Relaxed structures: P21/m V2O5(001) on F-43m CdTe(110)

4 cells of V2O5(001) on 3 of CdTe(110), with [100] along [001]; the film is strained by +4.5% and −2.5% in the plane and +0.6% along its normal. The learned potential PET-MAD placed the film on the substrate, for up to three pairs of terminations. DFT then relaxed up to 6 Å on each side of the interface, with the rest of the substrate held and the rest of the film rigid, and the same atoms of each slab alone.

The interface (30 Cd, 120 O, 30 Te and 48 V atoms), relaxed in r2SCAN+rVV10:
228
Lattice="0 6.5269 0 -13.8457 0 0 0 0 57.6" pbc="T T F"
Te -9.233 5.041 7.078
Te -4.618 5.041 7.078
Te -0.002 5.041 7.078
Cd -11.542 3.733 7.884
Cd -6.927 3.733 7.884
Cd -2.311 3.733 7.884
Cd -9.231 6.459 9.498
Cd -4.616 6.459 9.498
Cd -0.001 6.459 9.498
Te -11.541 1.579 9.626
Te -6.926 1.579 9.626
Te -2.31 1.579 9.626
Cd -11.538 3.264 11.888
Cd -6.923 3.264 11.888
Cd -2.308 3.264 11.888
Te -9.23 4.895 11.888
Te -4.615 4.895 11.888
Te 0 4.895 11.888
Cd -9.23 0 14.196
Cd -4.615 0 14.196
Cd 0 0 14.196
Te -11.538 1.632 14.196
Te -6.923 1.632 14.196
Te -2.308 1.632 14.196
Cd -11.538 3.264 16.503
Cd -6.923 3.264 16.503
Cd -2.308 3.264 16.503
Te -9.23 4.895 16.503
Te -4.615 4.895 16.503
Te 0 4.895 16.503
Cd -9.23 0 18.811
Cd -4.615 0 18.811
Cd 0 0 18.811
Te -11.538 1.632 18.811
Te -6.923 1.632 18.811
Te -2.308 1.632 18.811
Cd -11.538 3.264 21.119
Cd -6.923 3.264 21.119
Cd -2.308 3.264 21.119
Te -9.23 4.895 21.119
Te -4.615 4.895 21.119
Te 0 4.895 21.119
Cd -9.23 0 23.426
Cd -4.615 0 23.426
Cd 0 0 23.426
Te -11.538 1.632 23.426
Te -6.923 1.632 23.426
Te -2.308 1.632 23.426
Te -9.24 4.848 25.662
Te -4.609 4.848 25.663
Te -0.002 4.862 25.703
Cd -11.553 3.195 25.83
Cd -6.924 3.203 25.819
Cd -2.296 3.195 25.83
Cd -9.165 0.263 27.688
Cd -4.69 0.263 27.69
Cd -0.004 0.114 27.897
Te -11.521 1.674 28.128
Te -2.332 1.674 28.128
Te -6.927 1.813 28.196
O -8.74 5.297 29.44
O -5.121 5.297 29.44
O -12.289 5.256 29.452
O -1.576 5.255 29.452
O -8.695 3.069 30.804
O -5.168 3.069 30.805
O -12.16 3.088 30.868
O -1.704 3.088 30.869
V -8.68 4.839 30.973
V -5.182 4.839 30.973
V -12.151 4.883 30.996
V -1.712 4.883 30.996
O -12.127 0.47 31.573
O -8.665 0.459 31.581
O -5.198 0.459 31.581
O -1.735 0.47 31.573
O -10.411 5.013 31.614
O -6.931 4.992 31.578
O -3.453 5.013 31.614
O -0.009 5.036 31.688
V -8.665 1.944 32.205
V -5.197 1.944 32.205
V -12.127 1.951 32.229
V -1.736 1.951 32.229
O -6.931 2.326 32.629
O -10.394 2.319 32.667
O -3.469 2.319 32.667
O -0.009 2.309 32.706
O -12.123 4.321 33.23
O -8.663 4.322 33.157
O -5.2 4.322 33.157
O -1.74 4.321 33.231
V -10.393 4.665 33.7
V -6.932 4.656 33.673
V -3.471 4.665 33.7
V -0.009 4.674 33.736
O -8.654 1.599 34.246
O -5.21 1.599 34.246
O -6.932 6.169 34.241
O -12.115 1.608 34.272
O -1.748 1.608 34.272
O -10.381 6.179 34.259
O -3.482 6.18 34.259
O -0.009 6.19 34.286
V -10.386 1.728 34.924
V -6.932 1.717 34.919
V -3.477 1.728 34.924
V -0.009 1.736 34.928
O -6.932 3.548 35.029
O -10.363 3.553 35.057
O -3.501 3.553 35.057
O -0.008 3.554 35.088
O -10.393 1.319 36.43
O -6.932 1.319 36.43
O -3.47 1.319 36.43
O -0.009 1.319 36.43
O -12.124 5.464 36.501
O -8.663 5.464 36.501
O -5.202 5.464 36.501
O -1.74 5.464 36.501
O -12.123 3.196 37.849
O -8.662 3.196 37.849
O -5.2 3.196 37.849
O -1.739 3.196 37.849
V -12.125 5.008 38.011
V -8.663 5.008 38.011
V -5.202 5.008 38.011
V -1.741 5.008 38.011
O -12.124 0.569 38.692
O -8.662 0.569 38.692
O -5.201 0.569 38.692
O -1.74 0.569 38.692
O -10.394 5.127 38.67
O -6.932 5.127 38.67
O -3.471 5.127 38.67
O -0.009 5.127 38.67
V -12.125 2.094 39.241
V -8.663 2.094 39.241
V -5.202 2.094 39.241
V -1.74 2.094 39.241
O -10.393 2.454 39.733
O -6.931 2.454 39.733
O -3.47 2.454 39.733
O -0.009 2.454 39.733
O -12.123 4.368 40.239
O -8.662 4.368 40.239
O -5.2 4.368 40.239
O -1.739 4.368 40.239
V -10.393 4.728 40.73
V -6.931 4.728 40.73
V -3.47 4.728 40.73
V -0.008 4.728 40.73
O -12.123 1.697 41.302
O -8.662 1.697 41.302
O -5.2 1.697 41.302
O -1.739 1.697 41.302
O -10.393 6.253 41.281
O -6.931 6.253 41.281
O -3.47 6.253 41.281
O -0.008 6.253 41.281
V -10.393 1.816 41.961
V -6.932 1.816 41.961
V -3.47 1.816 41.961
V -0.009 1.816 41.961
O -10.393 3.627 42.123
O -6.931 3.627 42.123
O -3.47 3.627 42.123
O -0.008 3.627 42.123
O -10.393 1.358 43.471
O -6.932 1.358 43.471
O -3.47 1.358 43.471
O -0.009 1.358 43.471
O -12.124 5.503 43.542
O -8.663 5.503 43.542
O -5.202 5.503 43.542
O -1.74 5.503 43.542
O -12.123 3.235 44.89
O -8.662 3.235 44.89
O -5.2 3.235 44.89
O -1.739 3.235 44.89
V -12.126 5.033 45.037
V -8.665 5.033 45.037
V -5.203 5.033 45.037
V -1.742 5.033 45.037
O -12.126 0.628 45.727
O -8.665 0.628 45.727
O -5.203 0.628 45.727
O -1.742 0.628 45.727
O -10.396 5.191 45.695
O -6.934 5.191 45.695
O -3.473 5.191 45.695
O -0.011 5.191 45.695
V -12.129 2.133 46.28
V -8.668 2.133 46.28
V -5.207 2.133 46.28
V -1.745 2.133 46.28
O -10.397 2.492 46.747
O -6.935 2.492 46.747
O -3.474 2.492 46.747
O -0.012 2.492 46.747
O -12.127 4.509 47.294
O -8.665 4.509 47.294
O -5.204 4.509 47.294
O -1.742 4.509 47.294
V -10.397 4.86 47.779
V -6.936 4.86 47.779
V -3.475 4.86 47.779
V -0.013 4.86 47.779
O -12.127 1.801 48.352
O -8.665 1.801 48.352
O -5.204 1.801 48.352
O -1.742 1.801 48.352
O -10.395 6.354 48.375
O -6.934 6.354 48.375
O -3.472 6.354 48.375
O -0.011 6.354 48.375
V -10.396 1.948 49.014
V -6.934 1.948 49.014
V -3.473 1.948 49.014
V -0.011 1.948 49.014
O -10.395 3.758 49.15
O -6.933 3.758 49.15
O -3.472 3.758 49.15
O -0.01 3.758 49.15
O -10.397 1.526 50.512
O -6.935 1.526 50.512
O -3.474 1.526 50.512
O -0.012 1.526 50.512

The strained slab of P21/m V2O5(001) alone (120 O and 48 V atoms), relaxed in r2SCAN+rVV10:
168
Lattice="0 6.5269 0 -13.8457 0 0 0 0 34.56" pbc="T T F"
O -12.124 5.341 6.761
O -8.662 5.341 6.761
O -5.201 5.341 6.761
O -1.739 5.341 6.761
O -12.123 3.088 8.111
O -8.662 3.088 8.111
O -5.2 3.088 8.111
O -1.739 3.088 8.111
V -12.123 4.913 8.259
V -8.662 4.913 8.259
V -5.2 4.913 8.259
V -1.739 4.913 8.259
O -12.123 0.492 8.903
O -8.662 0.492 8.903
O -5.201 0.492 8.903
O -1.739 0.492 8.903
O -10.393 5.045 8.914
O -6.931 5.045 8.914
O -3.47 5.046 8.914
O -0.008 5.046 8.915
V -12.124 1.998 9.483
V -8.662 1.998 9.483
V -5.201 1.998 9.483
V -1.739 1.998 9.483
O -10.393 2.343 9.982
O -6.931 2.343 9.982
O -3.47 2.343 9.982
O -0.008 2.343 9.982
O -12.123 4.338 10.5
O -8.662 4.338 10.5
O -5.201 4.338 10.5
O -1.739 4.338 10.5
V -10.393 4.697 10.992
V -6.931 4.697 10.992
V -3.47 4.697 10.992
V -0.008 4.697 10.993
O -10.393 6.208 11.546
O -6.931 6.208 11.546
O -3.47 6.208 11.546
O -0.008 6.208 11.546
O -12.123 1.644 11.566
O -8.662 1.645 11.566
O -5.2 1.644 11.566
O -1.739 1.645 11.566
V -10.392 1.786 12.219
V -6.931 1.786 12.219
V -3.469 1.786 12.219
V -0.008 1.786 12.219
O -10.392 3.6 12.37
O -6.931 3.6 12.37
O -3.47 3.6 12.37
O -0.008 3.6 12.37
O -10.392 1.372 13.726
O -6.93 1.372 13.726
O -3.469 1.372 13.726
O -0.007 1.372 13.726
O -12.123 5.516 13.797
O -8.662 5.516 13.797
O -5.2 5.516 13.797
O -1.739 5.516 13.797
O -12.122 3.248 15.145
O -8.661 3.248 15.145
O -5.199 3.248 15.145
O -1.738 3.248 15.145
V -12.124 5.061 15.307
V -8.662 5.061 15.307
V -5.201 5.061 15.307
V -1.739 5.061 15.307
O -12.123 0.622 15.988
O -8.661 0.622 15.988
O -5.2 0.622 15.988
O -1.738 0.622 15.988
O -10.392 5.18 15.966
O -6.931 5.18 15.966
O -3.47 5.18 15.966
O -0.008 5.18 15.966
V -12.123 2.147 16.537
V -8.662 2.147 16.537
V -5.2 2.147 16.537
V -1.739 2.147 16.537
O -10.392 2.507 17.029
O -6.93 2.507 17.029
O -3.469 2.507 17.029
O -0.007 2.507 17.029
O -12.122 4.42 17.535
O -8.661 4.42 17.535
O -5.199 4.42 17.535
O -1.738 4.42 17.535
V -10.391 4.78 18.026
V -6.93 4.78 18.026
V -3.469 4.78 18.026
V -0.007 4.78 18.026
O -12.122 1.75 18.598
O -8.66 1.75 18.598
O -5.199 1.75 18.598
O -1.738 1.75 18.598
O -10.391 6.305 18.576
O -6.93 6.305 18.576
O -3.468 6.305 18.576
O -0.007 6.305 18.576
V -10.392 1.868 19.257
V -6.93 1.868 19.257
V -3.469 1.868 19.257
V -0.008 1.868 19.257
O -10.392 3.68 19.419
O -6.93 3.68 19.419
O -3.469 3.68 19.419
O -0.007 3.68 19.419
O -10.392 1.411 20.767
O -6.93 1.411 20.767
O -3.469 1.411 20.767
O -0.007 1.411 20.767
O -12.123 5.555 20.838
O -8.662 5.555 20.838
O -5.2 5.555 20.838
O -1.739 5.555 20.838
O -12.122 3.287 22.186
O -8.661 3.287 22.186
O -5.199 3.287 22.186
O -1.738 3.287 22.186
V -12.125 5.085 22.332
V -8.663 5.085 22.332
V -5.202 5.085 22.332
V -1.741 5.085 22.332
O -12.125 0.681 23.023
O -8.663 0.681 23.023
O -5.202 0.681 23.023
O -1.74 0.681 23.023
O -10.394 5.243 22.991
O -6.933 5.243 22.991
O -3.472 5.243 22.991
O -0.01 5.243 22.991
V -12.128 2.186 23.576
V -8.667 2.186 23.576
V -5.205 2.186 23.576
V -1.744 2.186 23.576
O -10.396 2.545 24.043
O -6.934 2.545 24.043
O -3.473 2.545 24.043
O -0.011 2.545 24.043
O -12.125 4.562 24.59
O -8.664 4.562 24.59
O -5.202 4.562 24.59
O -1.741 4.562 24.59
V -10.396 4.913 25.075
V -6.935 4.913 25.075
V -3.473 4.913 25.075
V -0.012 4.913 25.075
O -12.125 1.854 25.648
O -8.664 1.854 25.648
O -5.202 1.854 25.648
O -1.741 1.854 25.648
O -10.394 6.407 25.671
O -6.932 6.407 25.671
O -3.471 6.407 25.671
O -0.009 6.407 25.671
V -10.394 2.001 26.31
V -6.933 2.001 26.31
V -3.472 2.001 26.31
V -0.01 2.001 26.31
O -10.393 3.811 26.445
O -6.932 3.811 26.445
O -3.471 3.811 26.445
O -0.009 3.811 26.445
O -10.395 1.579 27.808
O -6.934 1.579 27.808
O -3.473 1.579 27.808
O -0.011 1.579 27.808
